Relaxed structures from a DFT study of these cases:
- an O vacancy with 2 N in place of 2 O beside it near the interface of amorphous Al2O3 on amorphous InGaZnO4
- an O vacancy near the interface of amorphous Al2O3 on amorphous InGaZnO4

They can include metastable forms and reference structures, such as a clean host or a free molecule. Learned potentials proposed many of the starting structures, and made any amorphous part.

A periodic cell (Al52Ga20In20N2O155Zn20, charge +2), relaxed in HSE06:
269
Lattice="11 0 0 0 11 0 0 0 25.6374" pbc="T T T"
O 7.588 9.489 0.231
O 0.277 9.929 0.241
Ga 8.321 3.791 0.328
In 2.604 3.977 0.518
O 5.704 7.206 0.637
Zn 6.971 0.265 0.699
Zn 3.56 0.584 0.704
Ga 5.697 5.327 1.087
O 9.002 5.359 1.103
In 3.591 7.543 1.056
O 1.412 7.736 1.123
In 9.42 9.096 1.052
O 5.854 3.252 1.192
In 10.98 6.155 1.181
O 3.848 5.423 1.313
O 9.103 2.709 1.621
Zn 0.012 2.909 1.633
O 3.356 9.835 1.589
O 0.411 0.98 1.742
O 3.072 2.243 1.673
Zn 1.477 9.674 1.832
O 0.946 4.484 2.219
O 5.839 0.323 2.358
O 9.675 7.569 2.527
O 8.801 10.617 2.453
Ga 5.818 2.149 2.595
O 6.386 5.587 2.873
Zn 8.459 5.838 2.952
Ga 10.367 0.318 3.083
O 4.299 7.723 3.068
Ga 2.847 2.055 3.469
Zn 8.871 2.891 3.524
O 0.416 9.756 3.497
In 4.277 9.9 3.471
O 1.062 6.724 3.724
O 7.174 2.11 3.842
O 4.605 2.702 3.912
Zn 4.984 4.714 3.984
Ga 1.357 4.883 4.009
Ga 10.764 8.008 3.956
O 2.929 0.38 4.145
In 7.363 10.945 4.106
Zn 2.882 7.137 4.247
O 9.335 4.574 4.28
In 6.021 7.356 4.266
O 1.66 3.024 4.444
O 6.024 9.411 4.435
O 10.136 1.491 4.487
O 3.214 5.208 4.62
O 7.906 6.917 4.973
Zn 1.628 10.221 5.027
O 2.971 8.854 5.111
O 8.756 10.088 5.431
Ga 5.691 2.444 5.525
O 6.145 4.255 5.561
Zn 0.17 3.003 5.766
O 10.636 8.155 5.752
O 6.562 0.915 5.939
O 0.874 4.943 5.938
In 8.256 5.039 5.945
O 5.072 6.861 6.109
In 9.782 0.549 6.413
In 2.809 4.098 6.449
In 8.648 8.255 6.509
O 4.138 2.377 6.654
Zn 0.27 6.58 6.727
O 0.857 10.798 6.738
In 3.885 8.322 6.897
O 9.813 2.572 7.125
Zn 2.713 0.977 7.177
O 1.536 2.624 7.334
Zn 5.655 5.385 7.315
O 4.144 10.415 7.313
O 9.373 6.339 7.369
O 1.75 7.738 7.587
In 6.354 10.824 7.633
O 7.07 8.84 7.747
O 7.476 4.385 7.763
Ga 0.859 9.35 7.906
O 8.453 0.412 8.066
O 4.027 4.528 8.136
In 8.09 2.521 8.483
Ga 4.415 2.679 8.616
O 10.167 9.086 8.631
O 6.084 1.863 8.7
In 0.221 2.972 8.93
Zn 8.525 5.513 8.997
O 4.211 8.302 9.003
O 3.332 1.147 9.185
O 5.993 6.115 9.202
Ga 3.892 10.204 9.198
O 1.986 9.779 9.383
Zn 2.288 7.642 9.538
In 6.334 8.143 9.564
O 9.382 3.768 9.733
O 0.032 1.084 9.765
O 5.722 10.316 9.766
In 9.416 10.856 9.841
Ga 10.024 7.902 10.108
Ga 4.69 5.267 10.168
O 8.35 7.091 10.188
Zn 1.731 0.48 10.335
O 1.537 3.838 10.29
O 0.533 6.933 10.335
O 4.486 3.425 10.427
O 8.117 1.368 10.527
Zn 6.166 1.12 10.568
O 3.222 6.381 10.706
Ga 2.898 3.02 11.31
O 9.789 9.377 11.274
In 1.402 5.488 11.609
In 8.857 2.882 11.721
O 3.45 9.258 11.807
O 2.449 1.351 11.902
O 5.454 5.858 11.899
Zn 7.525 6.344 11.918
Ga 4.324 7.447 11.921
O 5.964 8.418 11.991
O 5.303 1.131 12.261
Zn 5.045 10.252 12.432
O 8.232 4.694 12.481
O 10.769 2.947 12.581
O 2.791 4.212 12.697
Ga 9.836 8.831 13.025
O 8.328 7.716 13.232
Ga 2.287 8.877 13.214
Zn 4.477 4.827 13.349
O 0.535 8.019 13.255
O 0.316 5.441 13.399
O 3.311 7.211 13.426
Ga 1.614 1.127 13.489
N 7.984 2.163 13.613
Ga 6.13 1.94 13.673
O 1.321 10.366 13.722
N 0.06 2.09 13.756
Ga 6.727 8.387 13.812
O 5.922 3.765 14.013
Al 7.767 4.074 14.082
O 6.306 10.134 14.11
Al 10.919 3.926 14.167
Al 0.574 6.767 14.503
O 9.537 9.926 14.463
In 9.343 1.057 14.755
O 9.386 3.983 15.041
O 3.082 9.13 15.017
O 7.43 5.573 15.086
Al 3.636 7.429 15.27
O 5.73 7.573 15.251
O 2.052 1.046 15.381
O 5.445 1.414 15.405
O 4.163 5.636 15.353
O 1.953 6.627 15.534
O 10.208 7.171 15.529
Al 1.881 10.296 15.536
O 0.879 4.132 15.709
Al 6.278 10.888 15.698
O 3.155 3.278 15.898
Al 5.833 5.67 15.886
Al 9.804 8.927 15.907
Al 2.551 4.965 15.987
Al 8.671 6.415 16.041
Al 1.459 2.493 16.179
O 7.929 0.25 16.27
O 8.209 8.189 16.34
Al 4.698 2.677 16.447
O 0.396 9.664 16.36
O 10.607 1.924 16.522
Al 9.681 3.497 16.77
O 5.765 4.063 16.837
O 5.549 9.727 16.797
Al 6.526 8.191 16.951
O 3.841 7.708 17.229
O 8.922 5.143 17.297
O 8.075 2.792 17.356
O 6.619 6.367 17.427
O 2.716 10.414 17.428
Al 7.263 4.336 17.713
Al 4.112 9.372 17.746
Al 7.939 1.104 17.816
O 2.437 5.213 17.768
O 4.3 1.837 17.964
O 1.632 2.473 18
Al 0.894 9.615 18.067
Al 2.698 6.873 18.312
Al 2.689 1.043 18.411
O 10.448 3.546 18.484
O 1.399 8.018 18.535
O 6.515 0.522 18.657
Al 10.93 1.78 18.658
Al 1.17 4.348 18.707
O 6.757 8.49 18.72
O 10.21 9.133 18.664
O 9.381 0.825 18.789
O 0.947 0.204 18.87
O 0.147 5.799 18.933
Al 7.214 6.796 19.192
Al 9.473 5.101 19.254
Al 10.7 7.486 19.329
O 7.492 4.753 19.404
O 8.954 6.863 19.376
Al 5.179 1.489 19.523
O 4.497 9.374 19.547
Al 9.479 10.327 19.729
Al 6.374 9.95 19.787
O 3.459 6.717 19.903
O 3.366 0.895 20.027
O 1.931 4.23 20.342
O 0.523 1.94 20.431
O 5.942 6.386 20.363
O 6.015 2.794 20.477
O 7.981 10.184 20.524
Al 4.835 7.767 20.688
Al 0.985 0.213 20.793
Al 6.163 4.627 20.834
O 5.586 0.329 20.891
O 2.062 9.776 20.888
O 9.808 4.706 20.958
O 0.121 7.502 21.038
Al 3.782 10.414 21.025
Al 2.982 5.485 21.071
O 10.438 10.436 21.144
O 6.176 8.8 21.398
Al 1.334 3.012 21.515
O 4.394 4.569 21.648
Al 0.078 5.801 21.844
Al 1.659 8.2 21.805
Al 6.622 1.656 21.861
O 3.639 8.291 21.971
O 1.856 6.306 22.146
Al 7.563 9.622 22.146
O 8.282 2.358 22.276
O 7.201 4.872 22.327
Al 8.885 4.224 22.414
O 2.716 2.476 22.533
O 1.007 0.52 22.574
O 0.483 4.017 22.652
O 3.878 10.943 22.801
Al 4.167 3.382 22.948
Al 10.593 10.271 22.925
O 6.978 0.109 23.013
O 9.044 9.092 22.994
O 5.625 2.405 23.15
O 9.791 5.961 23.09
Al 2.487 0.877 23.344
O 0.764 8.89 23.291
O 5.036 6.462 23.571
Al 4.167 7.935 23.616
Al 6.584 5.78 23.731
Al 9.286 7.482 23.774
Al 5.361 10.858 23.779
Al 8.734 1.77 23.901
O 9.999 0.551 24.209
O 9.34 3.575 24.21
O 7.588 7.183 24.195
O 5.389 9.138 24.23
Al 0.127 3.95 24.347
O 4.084 3.498 24.708
O 2.843 8.069 24.742
O 2.159 0.552 24.995
Al 5.736 2.665 25.049
Al 1.055 8.416 25.023
O 6.71 4.637 25.122
O 7.524 1.986 25.196
O 1.019 5.148 25.246
O 10.283 7.68 25.23
Al 6.574 8.242 25.202
O 5.218 0.834 25.259
O 0.588 2.584 25.343
Al 0.452 0.761 25.52

A periodic cell (Al52Ga20In20N2O155Zn20, charge +1, net moment 1 μB), relaxed in HSE06:
269
Lattice="11 0 0 0 11 0 0 0 25.6374" pbc="T T T"
O 7.568 9.47 0.222
O 0.261 9.916 0.233
Ga 8.305 3.765 0.304
In 2.586 3.955 0.491
Zn 6.923 0.241 0.645
Zn 3.54 0.555 0.668
O 5.692 7.204 0.652
In 9.402 9.082 1.037
Ga 5.683 5.315 1.059
O 8.988 5.332 1.088
In 3.572 7.52 1.059
O 1.39 7.719 1.126
O 5.831 3.23 1.163
In 10.959 6.139 1.16
O 3.833 5.4 1.297
O 3.06 2.214 1.644
O 9.086 2.683 1.602
Zn 10.994 2.893 1.613
O 3.337 9.826 1.59
O 0.404 0.965 1.726
Zn 1.46 9.656 1.819
O 0.923 4.473 2.198
O 5.827 0.293 2.33
O 9.659 7.551 2.515
O 8.803 10.588 2.454
Ga 5.803 2.119 2.554
O 6.372 5.57 2.847
Zn 8.443 5.822 2.929
Ga 10.368 0.299 3.068
O 4.273 7.711 3.069
Ga 2.843 2.022 3.438
Zn 8.854 2.872 3.501
O 0.411 9.737 3.492
In 4.264 9.885 3.465
O 1.051 6.709 3.72
O 7.157 2.083 3.808
O 4.598 2.674 3.874
Zn 4.974 4.684 3.948
Ga 10.749 7.989 3.942
Ga 1.346 4.868 3.981
In 7.363 10.916 4.08
O 2.918 0.359 4.158
In 6.002 7.332 4.247
O 9.322 4.551 4.255
Zn 2.867 7.119 4.255
O 1.657 3.007 4.392
O 6.017 9.39 4.412
O 10.126 1.467 4.472
O 3.207 5.188 4.582
O 7.895 6.903 4.936
Zn 1.61 10.185 5.031
O 2.957 8.825 5.134
O 8.749 10.064 5.422
Ga 5.722 2.421 5.471
O 6.159 4.232 5.506
Zn 0.154 2.959 5.696
O 10.63 8.131 5.741
O 6.593 0.894 5.913
O 0.862 4.91 5.912
In 8.232 5.022 5.913
O 5.078 6.844 6.106
In 9.781 0.516 6.413
In 2.805 4.049 6.391
In 8.63 8.23 6.482
O 4.17 2.34 6.591
Zn 0.261 6.55 6.708
O 0.831 10.742 6.737
In 3.879 8.287 6.913
Zn 2.773 0.947 7.106
O 9.798 2.554 7.073
O 1.532 2.542 7.226
Zn 5.646 5.381 7.329
O 9.352 6.333 7.329
O 4.165 10.388 7.29
O 1.73 7.684 7.629
In 6.371 10.814 7.615
O 7.441 4.404 7.739
O 7.064 8.822 7.735
Ga 0.862 9.312 7.925
O 4.021 4.502 8.033
O 8.465 0.396 8.078
In 8.109 2.539 8.447
Ga 4.458 2.701 8.544
O 6.115 1.853 8.649
O 10.187 9.086 8.694
In 0.256 2.997 8.835
Zn 8.501 5.558 8.966
O 4.212 8.298 9.003
O 3.372 1.161 9.118
O 6.002 6.11 9.248
Ga 3.909 10.198 9.18
O 2.009 9.773 9.367
O 9.422 3.838 9.594
Zn 2.269 7.54 9.579
In 6.32 8.155 9.571
O 0.009 1.143 9.752
O 5.737 10.331 9.758
In 9.421 10.878 9.867
O 1.677 3.881 10.054
Zn 1.732 0.515 10.182
O 8.345 7.131 10.186
Ga 10.036 7.918 10.178
Ga 4.739 5.296 10.292
O 4.582 3.438 10.359
O 0.501 6.889 10.437
Zn 6.212 1.164 10.532
O 8.168 1.469 10.518
O 3.256 6.382 10.75
Ga 2.949 3.057 11.16
O 9.823 9.417 11.332
In 9.068 3.009 11.615
O 2.442 1.386 11.74
In 1.146 5.247 11.651
Zn 7.487 6.426 11.902
O 3.449 9.303 11.878
O 5.455 5.857 12.008
Ga 4.272 7.455 11.984
O 5.949 8.407 12.003
O 10.899 3.546 12.237
O 5.417 1.151 12.252
O 8.203 4.73 12.399
Zn 5.042 10.286 12.445
O 2.832 4.174 12.597
Ga 9.839 8.873 13.1
O 8.324 7.776 13.232
Ga 1.545 1.302 13.271
N 8.203 1.859 13.433
Zn 4.451 4.783 13.428
O 0.57 8.184 13.438
Ga 2.344 8.979 13.356
O 3.3 7.274 13.508
O 0.423 5.501 13.635
Ga 6.27 1.914 13.671
Ga 6.713 8.422 13.832
O 6.092 3.732 13.945
O 1.659 10.631 13.917
Al 7.778 4.338 14.037
Al 10.92 3.85 14.05
O 6.287 10.169 14.129
N 0.466 2.118 14.404
O 9.603 9.969 14.536
Al 0.595 6.868 14.652
In 9.581 1.064 14.918
O 9.268 3.744 14.884
O 7.454 5.729 15.058
O 3.128 9.125 15.152
O 4.173 5.622 15.321
Al 3.652 7.421 15.332
O 5.726 7.617 15.278
O 5.466 1.474 15.355
O 10.189 7.232 15.641
O 3.047 3.321 15.745
O 1.973 6.661 15.677
Al 2.008 10.349 15.731
Al 6.266 10.931 15.728
Al 5.834 5.756 15.902
O 0.616 4.187 16.007
Al 9.851 8.992 16.016
Al 1.302 2.44 16.119
Al 2.432 4.96 16.059
Al 8.615 6.543 16.162
O 7.921 0.294 16.265
O 2.242 0.966 16.304
Al 4.621 2.748 16.368
O 8.198 8.32 16.364
O 0.459 9.671 16.402
O 10.5 1.869 16.73
Al 9.773 3.562 16.752
O 5.764 4.123 16.765
O 5.532 9.762 16.826
Al 6.534 8.261 16.971
O 8.912 5.133 17.214
O 8.068 2.797 17.331
O 3.956 7.608 17.301
O 6.712 6.429 17.387
Al 7.271 4.302 17.674
O 2.721 10.132 17.664
Al 7.933 1.129 17.826
O 2.493 5.175 17.825
Al 4.178 9.27 17.846
O 4.315 1.934 17.89
Al 2.641 1.062 18.144
O 1.557 2.589 18.068
Al 0.971 9.583 18.124
Al 2.718 6.833 18.341
O 10.333 3.548 18.563
O 1.385 7.939 18.559
O 10.213 9.101 18.63
O 6.492 0.523 18.652
Al 10.875 1.791 18.663
Al 1.155 4.292 18.688
O 6.747 8.502 18.744
O 0.895 0.216 18.846
O 9.318 0.814 18.853
O 0.138 5.758 18.923
Al 7.214 6.794 19.19
Al 9.473 5.064 19.254
O 8.955 6.841 19.326
Al 10.713 7.446 19.304
O 7.459 4.768 19.363
Al 5.128 1.513 19.452
O 4.538 9.336 19.63
Al 9.473 10.291 19.708
Al 6.371 9.969 19.815
O 3.368 0.887 19.853
O 3.457 6.716 19.945
O 5.982 2.809 20.449
O 1.892 4.243 20.368
O 5.944 6.398 20.37
O 0.463 1.924 20.46
O 7.981 10.154 20.537
Al 0.96 0.207 20.739
Al 4.83 7.768 20.745
Al 6.142 4.63 20.811
O 5.566 0.36 20.878
O 2.065 9.775 20.86
Al 3.756 10.485 20.937
O 9.766 4.73 20.976
O 0.109 7.482 21.029
Al 2.949 5.481 21.087
O 10.44 10.378 21.121
Al 1.304 3.002 21.497
O 6.175 8.792 21.471
O 4.379 4.579 21.657
Al 6.594 1.667 21.815
Al 0.06 5.789 21.842
Al 1.659 8.184 21.791
O 3.598 8.233 22.007
O 1.824 6.287 22.175
Al 7.573 9.613 22.16
O 8.255 2.353 22.255
O 7.181 4.863 22.317
Al 8.863 4.204 22.41
O 2.696 2.453 22.508
O 0.99 0.483 22.55
O 0.447 3.989 22.647
O 3.861 10.937 22.749
Al 4.144 3.365 22.922
Al 10.6 10.249 22.897
O 6.982 0.112 23.01
O 9.049 9.08 23.008
O 5.606 2.394 23.127
O 9.789 5.942 23.117
Al 2.466 0.852 23.31
O 0.762 8.868 23.286
O 5.03 6.46 23.621
Al 4.143 7.924 23.634
Al 6.575 5.77 23.719
Al 5.342 10.845 23.727
Al 9.278 7.467 23.774
Al 8.694 1.729 23.87
O 9.983 0.537 24.192
O 9.311 3.546 24.206
O 7.578 7.172 24.195
O 5.358 9.14 24.242
Al 0.098 3.936 24.334
O 4.064 3.481 24.685
O 2.827 8.061 24.767
O 2.139 0.532 24.966
Al 5.712 2.645 25.019
Al 1.04 8.401 25.016
O 6.699 4.626 25.11
O 5.189 0.816 25.22
O 7.497 1.964 25.178
O 1.001 5.13 25.234
O 10.27 7.666 25.233
Al 6.547 8.226 25.19
O 0.576 2.572 25.333
Al 0.433 0.747 25.493

A periodic cell (Al52Ga20In20N2O155Zn20, charge +1, net moment 1 μB), relaxed in HSE06:
269
Lattice="11 0 0 0 11 0 0 0 25.6374" pbc="T T T"
O 7.574 9.473 0.224
O 0.261 9.919 0.239
Ga 8.308 3.768 0.309
In 2.591 3.96 0.499
Zn 6.922 0.241 0.648
Zn 3.534 0.561 0.67
O 5.702 7.208 0.658
In 9.405 9.081 1.044
Ga 5.69 5.32 1.069
O 8.996 5.333 1.097
In 3.578 7.526 1.059
O 1.393 7.722 1.126
O 5.836 3.23 1.17
In 10.965 6.141 1.163
O 3.839 5.407 1.295
O 9.086 2.687 1.608
Zn 10.997 2.897 1.618
O 3.344 9.829 1.589
O 0.405 0.968 1.731
O 3.061 2.22 1.651
Zn 1.466 9.658 1.821
O 0.931 4.473 2.208
O 5.838 0.298 2.338
O 9.669 7.552 2.526
O 8.813 10.585 2.465
Ga 5.818 2.123 2.566
O 6.383 5.568 2.86
Zn 8.458 5.817 2.944
Ga 10.377 0.3 3.078
O 4.288 7.71 3.068
Ga 2.856 2.03 3.448
Zn 8.865 2.874 3.51
O 0.423 9.739 3.498
In 4.279 9.885 3.463
O 1.065 6.712 3.728
O 7.168 2.086 3.823
O 4.612 2.681 3.886
Zn 4.995 4.686 3.975
Ga 1.36 4.869 3.99
Ga 10.764 7.992 3.95
In 7.375 10.916 4.09
O 2.936 0.363 4.154
O 9.333 4.551 4.271
Zn 2.884 7.122 4.258
In 6.021 7.332 4.253
O 1.671 3.007 4.413
O 6.032 9.386 4.41
O 10.137 1.474 4.48
O 3.221 5.189 4.592
O 7.908 6.896 4.963
Zn 1.631 10.194 5.027
O 2.977 8.833 5.129
O 8.762 10.066 5.436
Ga 5.73 2.417 5.487
O 6.174 4.228 5.539
Zn 0.171 2.971 5.726
O 10.645 8.135 5.751
O 6.588 0.882 5.917
O 0.878 4.914 5.919
In 8.26 5.016 5.943
O 5.087 6.841 6.106
In 9.787 0.531 6.417
In 2.82 4.057 6.406
In 8.65 8.229 6.502
O 4.174 2.341 6.605
Zn 0.282 6.552 6.717
O 0.849 10.76 6.732
In 3.899 8.292 6.911
Zn 2.773 0.95 7.119
O 9.81 2.569 7.098
O 1.546 2.567 7.271
Zn 5.666 5.379 7.332
O 4.182 10.387 7.295
O 9.385 6.325 7.355
O 1.756 7.695 7.605
In 6.391 10.811 7.627
O 7.479 4.397 7.773
O 7.088 8.817 7.756
Ga 0.866 9.312 7.898
O 8.475 0.405 8.076
O 4.035 4.502 8.056
In 8.127 2.538 8.506
Ga 4.469 2.692 8.559
O 6.127 1.855 8.671
O 10.193 9.082 8.674
In 0.25 2.999 8.872
Zn 8.556 5.527 9.002
O 4.228 8.296 9.014
O 3.382 1.152 9.125
O 5.997 6.114 9.227
Ga 3.932 10.197 9.183
O 2.019 9.768 9.345
Zn 2.299 7.607 9.566
In 6.35 8.143 9.595
O 0.022 1.124 9.748
O 9.444 3.807 9.694
O 5.759 10.324 9.755
In 9.428 10.864 9.857
O 1.626 3.885 10.149
Zn 1.746 0.502 10.167
O 8.367 7.101 10.206
Ga 10.043 7.914 10.163
Ga 4.744 5.288 10.262
O 4.556 3.437 10.372
O 0.541 6.929 10.396
O 8.18 1.433 10.532
Zn 6.226 1.144 10.554
O 3.239 6.375 10.742
Ga 2.944 3.042 11.197
O 9.813 9.406 11.319
In 1.348 5.394 11.628
O 2.429 1.37 11.743
In 9.052 2.901 11.754
O 3.454 9.296 11.841
Zn 7.545 6.34 11.948
O 5.466 5.868 11.966
Ga 4.3 7.459 11.967
O 5.96 8.418 11.986
O 5.356 1.137 12.234
Zn 5.059 10.271 12.435
O 10.972 3.215 12.462
O 8.261 4.684 12.461
O 2.838 4.177 12.624
Ga 9.83 8.87 13.086
Ga 1.458 1.275 13.22
O 8.335 7.744 13.239
Ga 2.351 8.992 13.318
Zn 4.476 4.778 13.4
O 0.582 8.197 13.375
O 0.393 5.529 13.473
O 3.298 7.268 13.472
N 8.089 2.139 13.606
Ga 6.221 1.907 13.652
Ga 6.72 8.391 13.821
O 1.62 10.625 13.89
O 5.976 3.725 13.965
Al 7.801 4.072 14.069
O 6.3 10.136 14.116
Al 10.96 3.946 14.164
N 0.33 2.063 14.359
O 9.572 9.962 14.527
Al 0.632 6.859 14.557
In 9.381 1.085 14.88
O 9.395 3.999 15.031
O 7.424 5.588 15.054
O 3.134 9.141 15.105
O 4.16 5.626 15.319
Al 3.656 7.429 15.312
O 5.736 7.575 15.253
O 5.436 1.414 15.35
O 10.219 7.19 15.537
O 1.982 6.668 15.614
Al 1.979 10.334 15.701
Al 6.248 10.89 15.714
O 3.088 3.289 15.755
O 0.795 4.228 15.837
Al 5.828 5.69 15.874
Al 2.512 4.971 16.021
Al 8.683 6.417 16.007
Al 9.841 8.934 15.973
Al 1.346 2.506 16.149
O 7.892 0.264 16.292
O 2.153 0.963 16.262
O 8.216 8.189 16.335
Al 4.641 2.698 16.356
O 0.448 9.619 16.379
O 10.504 1.933 16.668
Al 9.657 3.55 16.797
O 5.73 4.078 16.782
O 5.549 9.707 16.811
Al 6.548 8.186 16.958
O 8.018 2.815 17.342
O 8.881 5.169 17.284
O 3.915 7.618 17.274
O 6.602 6.365 17.428
O 2.719 10.142 17.625
Al 7.215 4.355 17.697
Al 7.896 1.133 17.833
O 2.472 5.189 17.8
Al 4.176 9.266 17.824
O 4.29 1.879 17.875
Al 2.621 1.04 18.127
O 1.555 2.609 18.05
Al 0.952 9.575 18.102
Al 2.704 6.841 18.334
O 10.332 3.56 18.542
Al 10.878 1.803 18.642
O 1.373 7.945 18.566
O 10.203 9.106 18.634
O 6.469 0.516 18.655
Al 1.157 4.315 18.697
O 6.76 8.49 18.729
O 0.891 0.221 18.814
O 9.318 0.829 18.819
O 0.126 5.769 18.933
Al 7.202 6.787 19.2
Al 9.454 5.082 19.263
Al 10.693 7.456 19.322
O 7.447 4.758 19.397
O 8.939 6.848 19.394
Al 5.099 1.501 19.454
O 4.531 9.331 19.611
Al 9.465 10.309 19.695
Al 6.365 9.957 19.801
O 3.333 0.88 19.857
O 3.448 6.715 19.936
O 0.469 1.931 20.434
O 1.895 4.245 20.366
O 5.933 6.396 20.386
O 5.958 2.8 20.45
O 7.973 10.179 20.526
Al 0.97 0.213 20.721
Al 4.823 7.767 20.735
Al 6.134 4.627 20.821
O 5.542 0.35 20.874
O 2.059 9.77 20.854
Al 3.751 10.478 20.937
O 9.773 4.712 20.978
O 0.106 7.486 21.042
Al 2.95 5.485 21.088
O 10.439 10.397 21.105
O 6.176 8.795 21.449
Al 1.304 2.998 21.494
O 4.374 4.581 21.665
Al 6.581 1.66 21.814
Al 0.059 5.786 21.844
Al 1.656 8.186 21.791
O 3.6 8.236 22.003
Al 7.571 9.617 22.146
O 1.825 6.29 22.175
O 8.245 2.351 22.254
O 7.175 4.859 22.326
Al 8.855 4.201 22.408
O 0.99 0.497 22.532
O 2.698 2.454 22.506
O 0.458 3.988 22.65
O 3.853 10.93 22.753
Al 4.142 3.366 22.928
Al 10.6 10.259 22.883
O 6.972 0.109 23.002
O 9.048 9.085 22.992
O 5.602 2.391 23.131
O 9.788 5.943 23.115
Al 2.462 0.853 23.307
O 0.763 8.883 23.285
O 5.028 6.46 23.631
Al 4.143 7.924 23.632
Al 6.576 5.772 23.726
Al 5.336 10.844 23.729
Al 9.28 7.473 23.766
Al 8.693 1.732 23.868
O 9.985 0.539 24.184
O 9.311 3.546 24.203
O 7.58 7.177 24.191
O 5.36 9.139 24.24
Al 0.099 3.936 24.335
O 4.064 3.479 24.691
O 2.827 8.066 24.765
O 2.134 0.535 24.963
Al 5.712 2.643 25.025
Al 1.04 8.409 25.015
O 6.705 4.631 25.12
O 5.188 0.813 25.224
O 7.498 1.964 25.179
O 1.002 5.128 25.239
O 10.271 7.672 25.23
Al 6.551 8.229 25.19
O 0.569 2.572 25.337
Al 0.429 0.749 25.496
